Relaxed structures from a DFT study of these cases:
- N on O's site near the interface of amorphous Al2O3 on amorphous InGaZnO4
- N on O's site with added H near the interface of amorphous Al2O3 on amorphous InGaZnO4

They can include metastable forms and reference structures, such as a clean host or a free molecule. Learned potentials proposed many of the starting structures, and made any amorphous part.

A periodic cell (Al52Ga20HIn20NO157Zn20, charge +1, net moment 1 μB), relaxed in r2SCAN:
271
Lattice="11 0 0 0 11 0 0 0 25.6374" pbc="T T T"
O 7.572 9.484 0.224
O 0.275 9.918 0.239
Ga 8.301 3.75 0.308
In 2.575 3.951 0.501
Zn 6.937 0.253 0.677
Zn 3.546 0.545 0.679
O 5.704 7.193 0.659
In 9.409 9.09 1.048
Ga 5.696 5.306 1.068
O 8.973 5.326 1.088
In 3.58 7.518 1.081
O 1.392 7.722 1.135
O 5.847 3.231 1.171
In 10.951 6.143 1.158
O 3.842 5.388 1.33
O 9.086 2.661 1.609
Zn 10.991 2.895 1.637
O 3.337 9.835 1.624
O 0.409 0.97 1.743
O 3.08 2.199 1.655
Zn 1.46 9.644 1.836
O 0.933 4.476 2.179
O 5.83 0.288 2.363
O 9.64 7.542 2.529
O 8.794 10.596 2.472
Ga 5.798 2.121 2.567
O 6.4 5.563 2.858
Zn 8.452 5.809 2.94
Ga 10.366 0.307 3.086
O 4.301 7.711 3.09
Ga 2.843 2.025 3.451
Zn 8.859 2.882 3.506
O 0.397 9.729 3.496
In 4.268 9.895 3.512
O 1.05 6.718 3.712
O 7.158 2.11 3.826
O 4.596 2.696 3.884
Zn 4.978 4.706 3.948
Ga 1.336 4.879 3.972
Ga 10.728 7.979 3.964
In 7.378 10.926 4.128
O 2.918 0.388 4.251
O 9.373 4.556 4.252
Zn 2.873 7.123 4.256
In 6.044 7.328 4.273
O 1.63 3.019 4.363
O 10.11 1.465 4.495
O 6.025 9.393 4.481
O 3.206 5.197 4.576
O 7.935 6.901 4.999
Zn 1.574 10.165 5.037
O 2.948 8.832 5.128
Ga 5.743 2.447 5.473
O 6.175 4.26 5.515
O 8.758 10.08 5.501
Zn 0.128 2.959 5.645
O 10.655 8.14 5.766
O 6.588 0.909 5.932
O 0.854 4.925 5.917
In 8.297 4.993 5.954
O 5.065 6.832 6.112
In 2.796 4.087 6.401
In 9.785 0.555 6.499
O 4.158 2.378 6.572
In 8.663 8.243 6.578
Zn 0.282 6.558 6.731
O 0.848 10.753 6.751
In 3.89 8.298 6.915
Zn 2.766 0.944 6.967
O 9.72 2.659 7.012
O 1.51 2.544 7.172
Zn 5.671 5.387 7.316
O 4.173 10.405 7.264
O 9.398 6.315 7.391
O 1.748 7.695 7.624
In 6.382 10.821 7.646
O 7.428 4.42 7.774
O 7.04 8.813 7.801
Ga 0.835 9.309 7.933
O 8.434 0.42 8.142
O 4.025 4.53 8.081
In 8.086 2.556 8.513
Ga 4.407 2.688 8.518
O 6.072 1.867 8.632
O 10.136 9.066 8.642
In 0.203 3.121 8.739
Zn 8.497 5.532 9.014
O 4.177 8.34 9.037
O 3.317 1.164 9.051
Ga 3.886 10.252 9.149
O 5.962 6.111 9.232
O 1.979 9.797 9.395
O 10.864 1.177 9.458
O 9.417 3.841 9.65
Zn 2.282 7.551 9.56
In 6.283 8.143 9.639
O 5.685 10.382 9.831
Zn 1.587 0.65 9.908
O 1.657 3.935 9.98
In 9.341 10.931 10.004
Ga 9.995 7.906 10.135
Ga 4.688 5.206 10.183
O 8.323 7.076 10.23
O 4.506 3.351 10.364
O 0.51 6.938 10.385
Zn 6.09 1.306 10.541
O 8.047 1.516 10.572
O 3.265 6.374 10.729
Ga 2.83 3.029 11.159
O 9.753 9.369 11.304
O 2.092 1.413 11.615
In 1.125 5.306 11.597
In 9.189 2.825 11.724
H 2.82 10.818 11.702
O 5.498 5.703 11.972
Zn 7.593 6.239 11.95
Ga 4.363 7.167 12.045
O 5.807 8.383 11.972
N 3.262 9.932 11.985
O 5.262 1.211 12.242
O 10.969 3.622 12.27
Zn 5.168 10.288 12.344
O 8.148 4.507 12.412
O 2.797 4.239 12.519
O 10.092 1.021 12.726
Ga 0.897 1.273 13.016
Ga 9.779 8.954 13.104
O 8.294 7.742 13.182
O 3.28 7.462 13.428
O 0.516 8.263 13.43
Ga 2.215 9.114 13.369
Zn 4.348 4.683 13.452
O 0.505 5.62 13.614
Ga 5.978 1.98 13.706
O 7.818 2.155 13.765
Ga 6.709 8.392 13.81
O 1.471 10.778 13.947
O 5.9 3.78 14.06
Al 0.062 3.984 14.075
Al 7.769 4.042 14.069
O 6.301 10.162 14.053
O 0.998 2.5 14.328
O 9.477 9.917 14.61
Al 0.597 6.963 14.659
In 9.329 1.042 14.79
O 9.437 3.792 14.852
O 7.462 5.584 15.019
O 3.08 9.229 15.108
O 5.714 7.598 15.216
O 4.131 5.694 15.273
Al 3.65 7.514 15.303
O 5.332 1.414 15.383
O 1.986 6.764 15.671
O 10.192 7.232 15.659
Al 1.94 10.455 15.677
Al 6.205 10.9 15.674
O 3.095 3.402 15.806
Al 5.823 5.676 15.815
O 0.684 4.271 16.04
Al 1.418 2.522 16.075
Al 2.46 5.047 16.06
Al 8.617 6.485 16.074
Al 9.817 8.979 16.102
O 7.841 0.283 16.23
O 2.272 1.012 16.319
O 8.155 8.249 16.335
Al 4.605 2.739 16.41
O 0.459 9.678 16.381
O 10.541 1.868 16.462
Al 9.803 3.555 16.669
O 5.736 4.1 16.776
O 5.519 9.733 16.785
Al 6.498 8.208 16.947
O 8.061 2.788 17.234
O 8.912 5.124 17.193
O 3.952 7.655 17.277
O 6.652 6.386 17.353
Al 7.27 4.299 17.633
O 2.724 10.161 17.692
Al 7.894 1.133 17.781
O 2.517 5.218 17.831
Al 4.181 9.304 17.849
O 4.299 1.938 17.936
O 1.54 2.591 18.055
Al 0.983 9.585 18.089
Al 2.637 1.061 18.155
Al 2.734 6.873 18.339
O 10.313 3.508 18.489
O 10.172 9.092 18.541
O 6.476 0.519 18.643
Al 10.885 1.79 18.648
Al 1.16 4.309 18.64
O 1.369 7.944 18.551
O 6.738 8.491 18.718
O 0.871 0.211 18.831
O 9.322 0.81 18.759
O 0.115 5.743 18.878
Al 9.456 5.04 19.21
Al 7.2 6.776 19.152
O 7.46 4.737 19.334
O 8.939 6.829 19.314
Al 10.691 7.433 19.267
Al 5.117 1.509 19.478
O 4.545 9.34 19.631
Al 9.473 10.297 19.658
Al 6.375 9.962 19.798
O 3.333 0.889 19.893
O 3.456 6.738 19.947
O 1.879 4.248 20.342
O 0.446 1.923 20.448
O 5.944 6.384 20.351
O 5.989 2.798 20.457
O 7.988 10.171 20.514
Al 0.972 0.204 20.721
Al 4.842 7.761 20.747
Al 6.148 4.62 20.794
O 2.061 9.758 20.845
O 5.564 0.347 20.882
O 9.77 4.709 20.94
O 0.104 7.477 20.994
Al 3.752 10.469 20.953
Al 2.949 5.477 21.066
O 10.444 10.368 21.082
Al 1.298 3.005 21.478
O 6.198 8.776 21.461
O 4.376 4.573 21.64
Al 6.597 1.656 21.824
Al 0.054 5.785 21.814
Al 1.658 8.175 21.772
O 3.611 8.248 22.009
Al 7.586 9.615 22.143
O 1.823 6.286 22.159
O 8.264 2.341 22.252
O 7.187 4.856 22.302
Al 8.871 4.194 22.39
O 0.997 0.473 22.535
O 2.69 2.459 22.503
O 0.438 3.983 22.637
O 3.863 10.934 22.764
Al 4.14 3.371 22.922
Al 10.605 10.244 22.873
O 6.983 0.103 23.011
O 9.059 9.081 22.995
O 5.607 2.397 23.131
O 9.784 5.942 23.09
Al 2.466 0.858 23.31
O 0.764 8.859 23.275
O 5.025 6.442 23.608
Al 4.145 7.914 23.637
Al 6.58 5.763 23.708
Al 5.346 10.834 23.747
Al 9.279 7.464 23.765
Al 8.706 1.725 23.873
O 9.999 0.534 24.191
O 9.316 3.543 24.206
O 7.58 7.168 24.196
Al 0.103 3.941 24.332
O 5.361 9.127 24.252
O 4.058 3.48 24.691
O 2.833 8.061 24.774
O 2.146 0.536 24.971
Al 5.714 2.649 25.022
Al 1.046 8.399 25.012
O 6.695 4.611 25.096
O 5.197 0.813 25.238
O 7.503 1.956 25.183
O 1.002 5.155 25.213
O 10.269 7.666 25.231
Al 6.559 8.226 25.202
O 0.588 2.583 25.347
Al 0.44 0.75 25.504

A periodic cell (Al52Ga20HIn20NO157Zn20, charge +1, net moment 1 μB), relaxed in r2SCAN:
271
Lattice="11 0 0 0 11 0 0 0 25.6374" pbc="T T T"
O 7.58 9.479 0.232
Ga 8.304 3.757 0.321
O 0.286 9.916 0.254
In 2.581 3.947 0.503
Zn 6.954 0.255 0.682
Zn 3.556 0.534 0.678
O 5.702 7.19 0.672
Ga 5.7 5.303 1.085
O 8.966 5.336 1.104
In 3.572 7.503 1.102
In 9.416 9.082 1.067
O 5.861 3.227 1.186
In 10.95 6.138 1.176
O 1.388 7.715 1.152
O 3.846 5.375 1.343
O 3.097 2.2 1.646
O 9.091 2.667 1.616
O 3.35 9.805 1.597
Zn 10.997 2.897 1.651
O 0.418 0.972 1.753
Zn 1.471 9.637 1.857
O 0.933 4.479 2.207
O 5.839 0.287 2.36
O 8.8 10.6 2.47
Ga 5.8 2.118 2.586
O 9.657 7.54 2.561
O 6.389 5.557 2.88
Zn 8.443 5.82 2.96
Ga 10.374 0.299 3.092
O 4.271 7.687 3.122
Ga 2.842 2.018 3.438
Zn 8.852 2.876 3.513
O 0.409 9.729 3.519
In 4.271 9.869 3.494
O 1.065 6.715 3.778
O 7.155 2.095 3.852
O 4.592 2.676 3.908
Zn 4.964 4.691 3.959
Ga 1.342 4.866 4.004
Ga 10.746 7.984 4.001
In 7.367 10.915 4.127
O 2.913 0.354 4.152
O 9.351 4.553 4.26
In 6.013 7.319 4.314
O 1.637 2.995 4.376
Zn 2.881 7.123 4.361
O 10.101 1.464 4.495
O 6.019 9.385 4.473
O 3.203 5.176 4.623
O 7.909 6.889 5.02
Zn 1.615 10.213 5.053
O 2.969 8.857 5.188
Ga 5.716 2.42 5.513
O 6.14 4.243 5.54
O 8.751 10.036 5.465
Zn 0.151 2.904 5.675
O 10.652 8.118 5.812
O 0.849 4.865 5.945
O 6.585 0.888 5.97
In 8.278 4.984 5.958
O 5.018 6.843 6.148
In 2.799 4.027 6.432
In 9.742 0.517 6.464
O 4.152 2.325 6.64
In 8.65 8.226 6.6
Zn 0.273 6.502 6.747
O 0.793 10.74 6.737
In 3.871 8.318 7.009
O 9.756 2.588 7.059
Zn 2.741 0.87 7.2
O 1.525 2.482 7.217
Zn 5.655 5.368 7.303
O 9.382 6.282 7.401
O 4.129 10.381 7.467
O 1.737 7.64 7.622
In 6.304 10.797 7.685
O 7.427 4.377 7.772
O 7.005 8.797 7.778
Ga 0.772 9.246 7.855
O 4.03 4.494 8.127
O 8.432 0.405 8.152
In 8.072 2.526 8.512
Ga 4.398 2.638 8.589
O 10.067 9.031 8.604
O 6.068 1.838 8.686
In 0.209 3.014 8.778
Zn 8.492 5.491 9.018
O 4.183 8.293 9.142
O 3.311 1.138 9.2
O 5.971 6.091 9.202
O 1.853 9.732 9.325
Ga 3.838 10.154 9.48
Zn 2.222 7.59 9.591
In 6.317 8.118 9.637
O 9.409 3.786 9.656
O 10.958 1.18 9.76
O 5.767 10.332 9.873
O 1.61 3.984 9.961
In 9.367 10.913 9.977
Ga 4.648 5.202 10.1
Ga 9.96 7.907 10.124
Zn 1.658 0.467 10.203
O 8.303 7.052 10.226
O 4.487 3.355 10.412
O 0.465 6.94 10.383
Zn 6.154 1.156 10.545
O 8.052 1.468 10.63
O 3.224 6.34 10.707
Ga 2.762 3.122 11.126
O 9.736 9.366 11.295
In 1.1 5.356 11.604
N 3.329 9.861 11.645
In 9.245 2.812 11.701
O 2.32 1.454 11.765
O 5.497 5.694 11.925
Zn 7.577 6.228 11.945
Ga 4.361 7.155 11.975
O 5.845 8.343 11.999
H 4.185 1.374 12.209
O 5.16 1.237 12.304
O 0.021 3.613 12.278
O 8.193 4.504 12.395
O 2.766 4.287 12.539
Zn 5.026 10.148 12.508
O 10.142 1.053 12.771
Ga 0.956 1.326 13.027
Ga 9.82 8.974 13.1
O 8.338 7.745 13.187
Ga 2.305 9.225 13.205
Zn 4.357 4.734 13.405
O 3.304 7.524 13.366
O 0.577 8.328 13.375
O 0.447 5.662 13.604
O 7.805 2.143 13.746
Ga 5.993 2.032 13.799
Ga 6.751 8.394 13.798
O 1.532 10.806 13.898
O 5.915 3.825 14.031
Al 7.801 4.059 14.046
O 6.289 10.186 14.035
Al 0.083 4.008 14.085
O 1.02 2.529 14.354
Al 0.636 7.034 14.605
O 9.49 9.929 14.614
In 9.364 1.06 14.794
O 9.446 3.767 14.843
O 7.489 5.597 15.002
O 3.15 9.281 15.039
O 4.15 5.727 15.232
O 5.748 7.619 15.206
Al 3.667 7.556 15.255
O 5.311 1.421 15.405
O 2.014 6.796 15.621
O 10.235 7.268 15.629
Al 1.979 10.466 15.623
Al 6.213 10.906 15.68
O 3.107 3.432 15.812
Al 5.839 5.699 15.792
O 0.692 4.298 16.034
Al 2.469 5.083 16.04
Al 8.669 6.502 16.031
Al 1.437 2.542 16.091
Al 9.849 8.996 16.11
O 7.843 0.32 16.216
O 2.288 1.021 16.308
O 8.184 8.249 16.332
O 0.505 9.692 16.349
Al 4.599 2.771 16.44
O 10.556 1.883 16.479
Al 9.813 3.571 16.671
O 5.751 4.115 16.748
O 5.548 9.735 16.785
Al 6.526 8.207 16.944
O 8.07 2.815 17.235
O 8.933 5.15 17.17
O 3.961 7.672 17.258
O 6.651 6.386 17.351
Al 7.283 4.341 17.615
O 2.758 10.176 17.688
Al 7.902 1.158 17.779
O 2.524 5.245 17.813
Al 4.207 9.309 17.848
O 4.307 1.96 17.951
O 1.558 2.607 18.049
Al 1.015 9.603 18.06
Al 2.649 1.063 18.153
Al 2.754 6.893 18.334
O 10.327 3.525 18.487
O 1.385 7.962 18.538
O 10.185 9.109 18.497
O 6.486 0.532 18.637
Al 10.898 1.802 18.638
Al 1.175 4.328 18.634
O 9.333 0.822 18.749
O 6.755 8.496 18.713
O 0.89 0.221 18.817
O 0.13 5.76 18.873
Al 9.471 5.057 19.212
Al 7.215 6.783 19.153
O 7.479 4.756 19.324
O 8.956 6.846 19.312
Al 10.709 7.45 19.255
Al 5.131 1.52 19.486
O 4.562 9.345 19.631
Al 9.488 10.303 19.642
Al 6.39 9.968 19.797
O 3.345 0.895 19.894
O 3.47 6.746 19.943
O 1.89 4.257 20.337
O 0.461 1.929 20.437
O 5.958 6.392 20.353
O 6.009 2.808 20.46
O 8.005 10.176 20.506
Al 0.989 0.209 20.713
Al 6.162 4.628 20.799
Al 4.856 7.768 20.754
O 2.079 9.764 20.845
O 5.579 0.356 20.879
O 9.782 4.721 20.94
O 0.121 7.491 20.985
Al 3.768 10.478 20.953
Al 2.96 5.485 21.064
O 10.462 10.366 21.066
Al 1.306 3.013 21.476
O 6.213 8.784 21.457
O 4.386 4.578 21.638
Al 6.611 1.663 21.833
Al 0.062 5.801 21.812
Al 1.671 8.185 21.776
O 3.623 8.246 22.016
Al 7.601 9.623 22.139
O 1.831 6.291 22.156
O 8.28 2.347 22.259
O 7.201 4.863 22.306
Al 8.888 4.205 22.396
O 1.008 0.479 22.526
O 2.698 2.468 22.502
O 0.441 3.985 22.64
O 3.876 10.941 22.763
Al 4.151 3.379 22.926
Al 10.618 10.248 22.867
O 6.989 0.104 23.01
O 9.071 9.085 22.991
O 5.62 2.408 23.134
O 9.792 5.956 23.087
Al 2.475 0.863 23.309
O 0.775 8.865 23.28
O 5.032 6.437 23.611
Al 4.147 7.905 23.649
Al 6.589 5.762 23.718
Al 9.282 7.472 23.773
Al 5.354 10.829 23.752
Al 8.724 1.736 23.882
O 10.014 0.538 24.19
O 9.326 3.554 24.215
O 7.585 7.17 24.205
Al 0.114 3.939 24.339
O 5.362 9.123 24.259
O 4.067 3.482 24.694
O 2.83 8.038 24.782
O 2.153 0.536 24.969
Al 5.723 2.65 25.029
Al 1.049 8.398 25.023
O 6.7 4.609 25.106
O 5.206 0.814 25.238
O 7.515 1.958 25.187
O 1.004 5.153 25.228
O 10.273 7.668 25.239
Al 6.559 8.224 25.215
O 0.595 2.582 25.357
Al 0.451 0.747 25.514

A periodic cell (Al52Ga20HIn20NO157Zn20, charge +1, net moment 1 μB), relaxed in r2SCAN:
271
Lattice="11 0 0 0 11 0 0 0 25.6374" pbc="T T T"
O 7.573 9.485 0.23
O 0.28 9.921 0.244
Ga 8.302 3.75 0.313
In 2.577 3.952 0.501
Zn 6.944 0.256 0.686
Zn 3.549 0.549 0.686
O 5.71 7.188 0.661
In 9.413 9.096 1.047
Ga 5.697 5.302 1.072
O 8.976 5.325 1.093
In 3.585 7.519 1.08
O 1.398 7.725 1.14
O 5.849 3.234 1.174
In 10.955 6.146 1.163
O 3.844 5.389 1.33
O 9.088 2.661 1.612
Zn 10.992 2.899 1.642
O 3.344 9.834 1.622
O 0.415 0.975 1.747
O 3.089 2.205 1.659
Zn 1.467 9.649 1.839
O 0.937 4.477 2.182
O 5.835 0.295 2.372
O 9.64 7.547 2.526
O 8.795 10.605 2.469
Ga 5.796 2.13 2.574
O 6.402 5.558 2.864
Zn 8.456 5.811 2.943
Ga 10.368 0.312 3.087
O 4.31 7.711 3.087
Ga 2.844 2.032 3.454
Zn 8.862 2.886 3.509
O 0.399 9.736 3.495
In 4.271 9.896 3.511
O 1.046 6.719 3.709
O 7.157 2.125 3.83
O 4.598 2.705 3.893
Zn 4.982 4.712 3.961
Ga 1.337 4.88 3.974
Ga 10.728 7.986 3.957
In 7.377 10.934 4.124
O 2.92 0.389 4.238
Zn 2.87 7.126 4.24
O 9.38 4.559 4.255
In 6.053 7.332 4.266
O 1.631 3.022 4.369
O 10.111 1.475 4.492
O 6.027 9.396 4.485
O 3.208 5.204 4.576
O 7.943 6.903 4.991
Zn 1.581 10.173 5.037
O 2.949 8.832 5.112
Ga 5.741 2.45 5.484
O 6.179 4.267 5.538
O 8.756 10.087 5.493
Zn 0.13 2.972 5.66
O 10.65 8.15 5.757
O 6.605 0.921 5.933
O 0.86 4.933 5.914
In 8.309 5.003 5.957
O 5.083 6.826 6.109
In 2.802 4.095 6.403
In 9.783 0.563 6.487
O 4.163 2.39 6.58
In 8.664 8.251 6.571
Zn 0.284 6.569 6.712
O 0.844 10.767 6.741
In 3.912 8.307 6.89
Zn 2.761 0.966 6.979
O 9.727 2.659 7.026
O 1.51 2.556 7.173
O 4.173 10.419 7.214
Zn 5.685 5.389 7.328
O 9.409 6.323 7.384
O 1.742 7.718 7.59
In 6.4 10.831 7.641
O 7.443 4.446 7.788
O 7.048 8.816 7.792
Ga 0.839 9.337 7.937
O 8.455 0.425 8.147
O 4.027 4.547 8.075
In 8.092 2.563 8.517
Ga 4.419 2.708 8.539
O 6.087 1.885 8.633
O 10.146 9.074 8.65
In 0.239 3.09 8.779
O 3.332 1.177 9.043
Zn 8.544 5.538 9.017
O 4.179 8.346 9.008
Ga 3.896 10.27 9.085
O 5.941 6.13 9.224
O 1.992 9.826 9.374
O 10.916 1.16 9.524
Zn 2.264 7.464 9.471
O 9.436 3.835 9.649
In 6.301 8.171 9.646
O 5.683 10.402 9.762
Zn 1.652 0.652 10.016
O 1.707 3.869 10.021
In 9.363 10.931 10.005
Ga 10.01 7.903 10.136
Ga 4.668 5.24 10.209
O 8.332 7.082 10.217
O 4.54 3.38 10.372
O 0.503 6.898 10.36
Zn 6.102 1.254 10.546
O 8.054 1.511 10.579
O 3.215 6.362 10.703
H 2.761 9.527 11.102
Ga 2.907 2.999 11.24
O 9.779 9.366 11.311
In 1.193 5.288 11.598
O 2.178 1.375 11.7
In 9.185 2.848 11.713
O 5.492 5.879 11.884
Zn 7.556 6.282 11.936
Ga 4.208 7.507 11.886
O 5.893 8.458 11.909
N 3.297 9.266 11.927
O 5.184 1.222 12.216
O 10.98 3.615 12.262
O 8.161 4.553 12.398
Zn 4.908 10.334 12.422
O 2.863 4.256 12.548
O 10.076 1.07 12.757
Ga 0.899 1.309 13.024
Ga 9.74 8.938 13.107
O 8.266 7.749 13.204
Zn 4.353 5.098 13.421
O 0.5 8.252 13.437
Ga 2.097 9.234 13.35
O 3.581 7.023 13.524
O 0.502 5.615 13.602
Ga 5.863 2.091 13.651
Ga 6.641 8.417 13.746
O 7.716 2.208 13.76
O 5.824 3.917 13.944
Al 7.754 4.071 14.047
O 6.173 10.169 14.037
O 1.432 10.816 13.995
Al 0.056 3.985 14.068
O 1.019 2.531 14.334
O 9.469 9.937 14.596
Al 0.598 6.945 14.662
In 9.277 1.085 14.78
O 9.43 3.751 14.834
O 7.48 5.574 15.038
O 3.028 9.137 15.005
O 5.743 7.597 15.236
O 5.29 1.469 15.338
Al 3.675 7.458 15.336
O 4.151 5.655 15.48
O 10.184 7.22 15.644
Al 6.149 10.938 15.636
O 1.986 6.732 15.668
Al 1.955 10.414 15.714
O 3.065 3.39 15.855
Al 5.862 5.668 15.86
Al 1.41 2.506 16.084
O 0.652 4.265 16.073
Al 2.447 5.029 16.108
Al 8.614 6.49 16.105
Al 9.819 8.973 16.059
O 7.791 0.303 16.194
O 2.271 0.995 16.321
Al 4.588 2.751 16.424
O 8.182 8.263 16.372
O 0.454 9.645 16.391
O 10.549 1.855 16.462
Al 9.833 3.555 16.668
O 5.791 4.058 16.766
O 5.499 9.757 16.771
Al 6.508 8.236 16.927
O 8.1 2.757 17.243
O 8.922 5.108 17.2
O 3.944 7.664 17.292
O 6.678 6.398 17.361
Al 7.306 4.252 17.648
O 2.716 10.124 17.64
Al 7.896 1.105 17.771
O 4.304 1.923 17.938
O 2.499 5.214 17.871
Al 4.192 9.303 17.866
O 1.538 2.577 18.066
Al 0.968 9.562 18.105
Al 2.633 1.053 18.155
Al 2.74 6.869 18.361
O 10.317 3.496 18.506
Al 10.886 1.774 18.645
O 1.373 7.929 18.576
O 10.19 9.081 18.595
O 6.482 0.508 18.653
O 9.329 0.778 18.745
Al 1.147 4.295 18.664
O 6.725 8.502 18.71
O 0.891 0.198 18.832
O 0.108 5.734 18.906
Al 7.199 6.786 19.144
Al 9.452 5.03 19.229
O 7.469 4.715 19.341
O 8.934 6.822 19.326
Al 10.689 7.423 19.293
Al 5.12 1.496 19.483
O 4.541 9.335 19.642
Al 9.472 10.286 19.678
Al 6.376 9.959 19.809
O 3.339 0.863 19.886
O 3.466 6.729 19.965
O 5.952 6.378 20.345
O 1.878 4.236 20.359
O 0.447 1.911 20.45
O 5.988 2.788 20.462
O 7.986 10.167 20.528
Al 0.973 0.197 20.728
Al 6.155 4.613 20.794
Al 4.847 7.75 20.758
O 5.565 0.339 20.891
O 2.056 9.749 20.854
O 9.769 4.7 20.957
O 0.099 7.467 21.021
Al 3.751 10.453 20.967
Al 2.951 5.465 21.077
O 10.441 10.375 21.1
Al 1.296 2.989 21.489
O 6.202 8.765 21.466
O 4.383 4.567 21.644
Al 6.598 1.648 21.829
Al 0.059 5.773 21.829
Al 1.658 8.169 21.785
O 3.615 8.255 22.014
O 1.83 6.281 22.17
Al 7.587 9.607 22.156
O 8.263 2.335 22.259
O 7.187 4.852 22.307
Al 8.867 4.186 22.401
O 1.002 0.474 22.543
O 2.697 2.452 22.505
O 0.445 3.976 22.648
O 3.866 10.929 22.774
Al 4.145 3.365 22.925
Al 10.608 10.244 22.886
O 6.986 0.098 23.021
O 9.062 9.076 23.006
O 5.61 2.389 23.137
O 9.79 5.931 23.109
Al 2.472 0.855 23.319
O 0.769 8.861 23.285
O 5.028 6.444 23.604
Al 4.149 7.915 23.641
Al 6.581 5.761 23.711
Al 9.285 7.459 23.772
Al 5.349 10.833 23.757
Al 8.705 1.72 23.881
O 10.002 0.533 24.2
O 9.316 3.537 24.212
O 7.583 7.166 24.199
Al 0.101 3.945 24.34
O 5.365 9.126 24.259
O 4.062 3.479 24.693
O 2.836 8.059 24.777
O 2.15 0.539 24.98
Al 5.716 2.648 25.026
Al 1.05 8.4 25.02
O 6.698 4.609 25.098
O 5.199 0.813 25.247
O 7.504 1.954 25.19
O 1.003 5.159 25.218
O 10.274 7.667 25.237
Al 6.564 8.224 25.207
O 0.591 2.587 25.353
Al 0.444 0.754 25.51
